Relaxed structures from a DFT study of NH3 adsorbed on Si-terminated TaSi2(10-12)

They can include metastable forms and reference structures, such as a clean host or a free molecule. Learned potentials proposed many of the starting structures, and made any amorphous part.

A slab (H3NSi60Ta27), relaxed in rev-vdW-DF2 with the first 45 atoms held:
91
Lattice="14.3049 0 0 -4.6427 10.6756 0 0 0 22.5" pbc="T T F"
Si 10.787 1.638 6
Si 6.519 2.264 6.038
Si -0.298 5.197 6
Si 9.74 5.822 6.038
Si 2.923 8.755 6
Si -1.344 9.381 6.038
Si 13.721 0.529 6.488
Si 2.636 4.087 6.488
Si 5.857 7.646 6.488
Ta 8.317 0.564 6.88
Si 4.068 1.101 6.86
Ta 11.538 4.123 6.88
Si 7.289 4.66 6.86
Ta 0.454 7.681 6.88
Si 10.509 8.218 6.86
Ta 0.257 3.004 7.31
Ta 3.478 6.563 7.31
Ta 6.698 10.121 7.31
Ta 1.67 0.107 7.74
Ta 4.891 3.665 7.74
Ta 8.112 7.224 7.74
Si 9.069 3.049 7.759
Si -2.015 6.607 7.759
Si 1.205 10.166 7.759
Si 12.182 1.921 8.132
Si 1.098 5.48 8.132
Si 4.319 9.038 8.132
Si 6.761 2.045 8.581
Si 2.493 2.671 8.62
Si 9.981 5.604 8.581
Si 5.714 6.229 8.62
Si -1.103 9.162 8.581
Si 8.935 9.788 8.62
Si 9.695 0.936 9.069
Si -1.389 4.494 9.069
Si 1.831 8.053 9.069
Si 0.042 1.508 9.442
Si 3.263 5.067 9.442
Si 6.483 8.625 9.442
Ta 4.291 0.971 9.461
Ta 7.512 4.53 9.461
Ta 10.733 8.088 9.461
Ta 10.536 3.411 9.891
Ta -0.548 6.97 9.891
Ta 2.672 10.528 9.891
Ta 11.95 0.515 10.302
Si 5.046 3.455 10.305
Ta 0.864 4.077 10.302
Si 8.264 7.002 10.305
Ta 4.081 7.637 10.308
Si -2.816 10.558 10.309
Si 8.182 2.329 10.691
Si 11.4 5.883 10.692
Si 0.316 9.435 10.736
Si 2.706 2.467 11.245
Si 12.781 3.082 11.172
Si 1.682 6.66 11.198
Si 4.915 10.2 11.17
Si 5.927 6.027 11.254
Si 9.148 9.584 11.257
Si 5.665 1.387 11.674
Si 8.869 4.923 11.712
Si -2.184 8.476 11.722
Ta 0.295 1.412 12.022
Ta 3.517 4.971 12.012
Ta 6.736 8.533 12.022
Si 10.408 1.923 12.205
Si -0.667 5.485 12.217
Si 2.535 9.051 12.24
Ta 3.323 0.254 12.383
Ta 6.546 3.801 12.379
Ta 9.763 7.352 12.365
Ta 7.922 0.927 12.836
Ta 11.131 4.463 12.833
Si 12.221 0.259 12.945
Si 1.142 3.793 12.943
Si 4.36 7.383 12.945
Ta 0.064 8.037 12.974
Si 4.153 2.68 13.227
Si 7.371 6.23 13.239
Si -3.687 9.786 13.233
Si 12.751 2.63 13.571
Si 8.864 3.314 13.615
Si 1.722 6.136 13.577
Si -2.281 6.83 13.576
Si 4.905 9.769 13.57
Si 0.997 10.552 13.579
N 0.016 8.266 15.336
H -0.717 8.929 15.612
H 0.902 8.601 15.731
H -0.199 7.364 15.773

A slab (H3NSi60Ta27), relaxed in rev-vdW-DF2 with the first 45 atoms held:
91
Lattice="14.3049 0 0 -4.6427 10.6756 0 0 0 22.5" pbc="T T F"
Si 10.787 1.638 6
Si 6.519 2.264 6.038
Si -0.298 5.197 6
Si 9.74 5.822 6.038
Si 2.923 8.755 6
Si -1.344 9.381 6.038
Si 13.721 0.529 6.488
Si 2.636 4.087 6.488
Si 5.857 7.646 6.488
Ta 8.317 0.564 6.88
Si 4.068 1.101 6.86
Ta 11.538 4.123 6.88
Si 7.289 4.66 6.86
Ta 0.454 7.681 6.88
Si 10.509 8.218 6.86
Ta 0.257 3.004 7.31
Ta 3.478 6.563 7.31
Ta 6.698 10.121 7.31
Ta 1.67 0.107 7.74
Ta 4.891 3.665 7.74
Ta 8.112 7.224 7.74
Si 9.069 3.049 7.759
Si -2.015 6.607 7.759
Si 1.205 10.166 7.759
Si 12.182 1.921 8.132
Si 1.098 5.48 8.132
Si 4.319 9.038 8.132
Si 6.761 2.045 8.581
Si 2.493 2.671 8.62
Si 9.981 5.604 8.581
Si 5.714 6.229 8.62
Si -1.103 9.162 8.581
Si 8.935 9.788 8.62
Si 9.695 0.936 9.069
Si -1.389 4.494 9.069
Si 1.831 8.053 9.069
Si 0.042 1.508 9.442
Si 3.263 5.067 9.442
Si 6.483 8.625 9.442
Ta 4.291 0.971 9.461
Ta 7.512 4.53 9.461
Ta 10.733 8.088 9.461
Ta 10.536 3.411 9.891
Ta -0.548 6.97 9.891
Ta 2.672 10.528 9.891
Ta 11.948 0.519 10.302
Si 5.043 3.443 10.305
Ta 0.86 4.079 10.308
Si 8.268 7 10.309
Ta 4.087 7.632 10.302
Si -2.818 10.572 10.305
Si 8.179 2.325 10.692
Si 11.4 5.876 10.736
Si 0.318 9.447 10.691
Si 12.767 3.102 11.198
Si 1.694 6.641 11.169
Si 9.147 9.583 11.245
Si 4.918 10.2 11.172
Si 2.706 2.468 11.255
Si 5.927 6.025 11.257
Si 5.648 1.365 11.712
Si 8.9 4.918 11.722
Si -2.198 8.504 11.673
Ta 0.295 1.413 12.012
Ta 3.514 4.974 12.022
Ta 6.736 8.529 12.022
Si 10.417 1.927 12.217
Si -0.686 5.492 12.24
Si 2.544 9.04 12.204
Ta 3.326 0.242 12.379
Ta 6.543 3.794 12.365
Ta 9.765 7.37 12.383
Ta 7.91 0.905 12.833
Ta 0.059 8.044 12.836
Si 12.227 0.234 12.943
Si 1.139 3.825 12.946
Si 4.358 7.377 12.944
Ta 11.149 4.479 12.974
Si 4.151 2.671 13.239
Si 7.398 6.227 13.232
Si -3.709 9.797 13.227
Si 12.804 2.577 13.576
Si 8.803 3.272 13.576
Si 1.686 6.213 13.57
Si -2.223 6.994 13.579
Si 4.886 9.748 13.572
Si 1.001 10.432 13.615
N 11.094 4.711 15.335
H 10.356 5.372 15.603
H 11.976 5.053 15.733
H 10.881 3.81 15.773

A slab (H3NSi60Ta27), relaxed in rev-vdW-DF2 with the first 45 atoms held:
91
Lattice="14.3049 0 0 -4.6427 10.6756 0 0 0 22.5" pbc="T T F"
Si 10.787 1.638 6
Si 6.519 2.264 6.038
Si -0.298 5.197 6
Si 9.74 5.822 6.038
Si 2.923 8.755 6
Si -1.344 9.381 6.038
Si 13.721 0.529 6.488
Si 2.636 4.087 6.488
Si 5.857 7.646 6.488
Ta 8.317 0.564 6.88
Si 4.068 1.101 6.86
Ta 11.538 4.123 6.88
Si 7.289 4.66 6.86
Ta 0.454 7.681 6.88
Si 10.509 8.218 6.86
Ta 0.257 3.004 7.31
Ta 3.478 6.563 7.31
Ta 6.698 10.121 7.31
Ta 1.67 0.107 7.74
Ta 4.891 3.665 7.74
Ta 8.112 7.224 7.74
Si 9.069 3.049 7.759
Si -2.015 6.607 7.759
Si 1.205 10.166 7.759
Si 12.182 1.921 8.132
Si 1.098 5.48 8.132
Si 4.319 9.038 8.132
Si 6.761 2.045 8.581
Si 2.493 2.671 8.62
Si 9.981 5.604 8.581
Si 5.714 6.229 8.62
Si -1.103 9.162 8.581
Si 8.935 9.788 8.62
Si 9.695 0.936 9.069
Si -1.389 4.494 9.069
Si 1.831 8.053 9.069
Si 0.042 1.508 9.442
Si 3.263 5.067 9.442
Si 6.483 8.625 9.442
Ta 4.291 0.971 9.461
Ta 7.512 4.53 9.461
Ta 10.733 8.088 9.461
Ta 10.536 3.411 9.891
Ta -0.548 6.97 9.891
Ta 2.672 10.528 9.891
Ta 11.952 0.51 10.307
Si 5.041 3.433 10.309
Ta 0.865 4.069 10.299
Si 8.293 7.006 10.345
Ta 4.079 7.634 10.297
Si -2.823 10.551 10.312
Si 8.18 2.327 10.695
Si 11.384 5.892 10.71
Si 0.312 9.442 10.691
Si 12.772 3.083 11.174
Si 5.901 5.988 11.181
Si 1.697 6.638 11.164
Si 4.909 10.21 11.178
Si 2.701 2.454 11.255
Si 9.14 9.55 11.277
Si 5.652 1.352 11.709
Si -2.233 8.455 11.74
Si 8.855 4.934 11.756
Ta 0.287 1.416 12.015
Ta 3.504 4.961 12.019
Ta 6.697 8.517 12.019
Si 10.396 1.921 12.205
Si -0.665 5.464 12.184
Si 2.539 9.039 12.2
Ta 3.332 0.226 12.382
Ta 6.537 3.773 12.38
Ta 9.743 7.351 12.537
Ta 7.909 0.914 12.839
Ta 11.138 4.459 12.837
Ta 0.058 8.025 12.829
Si 1.131 3.817 12.943
Si 4.351 7.363 12.933
Si 12.196 0.238 12.952
Si 4.16 2.663 13.234
Si 7.173 6.215 13.198
Si -3.657 9.86 13.219
Si 12.737 2.599 13.572
Si 8.874 3.297 13.623
Si 1.689 6.2 13.562
Si -2.135 6.814 13.605
Si 4.848 9.726 13.578
Si 1.008 10.427 13.615
N 9.322 7.383 14.897
H 8.544 8.021 15.102
H 9.071 6.46 15.27
H 10.145 7.715 15.411

A slab (H3NSi60Ta27), relaxed in rev-vdW-DF2 with the first 45 atoms held:
91
Lattice="14.3049 0 0 -4.6427 10.6756 0 0 0 22.5" pbc="T T F"
Si 10.787 1.638 6
Si 6.519 2.264 6.038
Si -0.298 5.197 6
Si 9.74 5.822 6.038
Si 2.923 8.755 6
Si -1.344 9.381 6.038
Si 13.721 0.529 6.488
Si 2.636 4.087 6.488
Si 5.857 7.646 6.488
Ta 8.317 0.564 6.88
Si 4.068 1.101 6.86
Ta 11.538 4.123 6.88
Si 7.289 4.66 6.86
Ta 0.454 7.681 6.88
Si 10.509 8.218 6.86
Ta 0.257 3.004 7.31
Ta 3.478 6.563 7.31
Ta 6.698 10.121 7.31
Ta 1.67 0.107 7.74
Ta 4.891 3.665 7.74
Ta 8.112 7.224 7.74
Si 9.069 3.049 7.759
Si -2.015 6.607 7.759
Si 1.205 10.166 7.759
Si 12.182 1.921 8.132
Si 1.098 5.48 8.132
Si 4.319 9.038 8.132
Si 6.761 2.045 8.581
Si 2.493 2.671 8.62
Si 9.981 5.604 8.581
Si 5.714 6.229 8.62
Si -1.103 9.162 8.581
Si 8.935 9.788 8.62
Si 9.695 0.936 9.069
Si -1.389 4.494 9.069
Si 1.831 8.053 9.069
Si 0.042 1.508 9.442
Si 3.263 5.067 9.442
Si 6.483 8.625 9.442
Ta 4.291 0.971 9.461
Ta 7.512 4.53 9.461
Ta 10.733 8.088 9.461
Ta 10.536 3.411 9.891
Ta -0.548 6.97 9.891
Ta 2.672 10.528 9.891
Ta 11.947 0.515 10.299
Si 5.061 3.455 10.316
Ta 0.865 4.078 10.304
Si 8.27 7.004 10.311
Ta 4.085 7.631 10.297
Si -2.826 10.555 10.302
Si 8.185 2.322 10.694
Si 11.397 5.884 10.695
Si 0.321 9.433 10.686
Si 12.779 3.084 11.175
Si 1.686 6.646 11.164
Si 4.911 10.201 11.175
Si 2.662 2.46 11.274
Si 5.932 6.021 11.256
Si 9.14 9.58 11.274
Si 5.686 1.326 11.682
Si 8.873 4.926 11.713
Si -2.217 8.467 11.708
Ta 0.291 1.409 12.032
Ta 3.508 4.996 12.005
Ta 6.726 8.525 12.026
Si 10.404 1.928 12.207
Si -0.69 5.491 12.219
Si 2.533 9.056 12.222
Ta 3.333 0.215 12.341
Ta 6.558 3.786 12.383
Ta 9.764 7.348 12.388
Ta 7.912 0.924 12.849
Ta 11.135 4.475 12.84
Ta 0.045 8.04 12.835
Si 12.202 0.262 12.94
Si 1.112 3.857 12.936
Si 4.343 7.396 12.934
Si 4.207 2.734 13.18
Si 7.367 6.222 13.249
Si -3.673 9.787 13.237
Si 12.747 2.631 13.577
Si 8.873 3.321 13.616
Si 1.722 6.261 13.569
Si -2.221 6.879 13.626
Si 4.903 9.77 13.576
Si 0.971 10.451 13.621
N 3.745 2.653 15.137
H 2.769 2.34 15.246
H 4.359 1.961 15.59
H 3.859 3.566 15.597
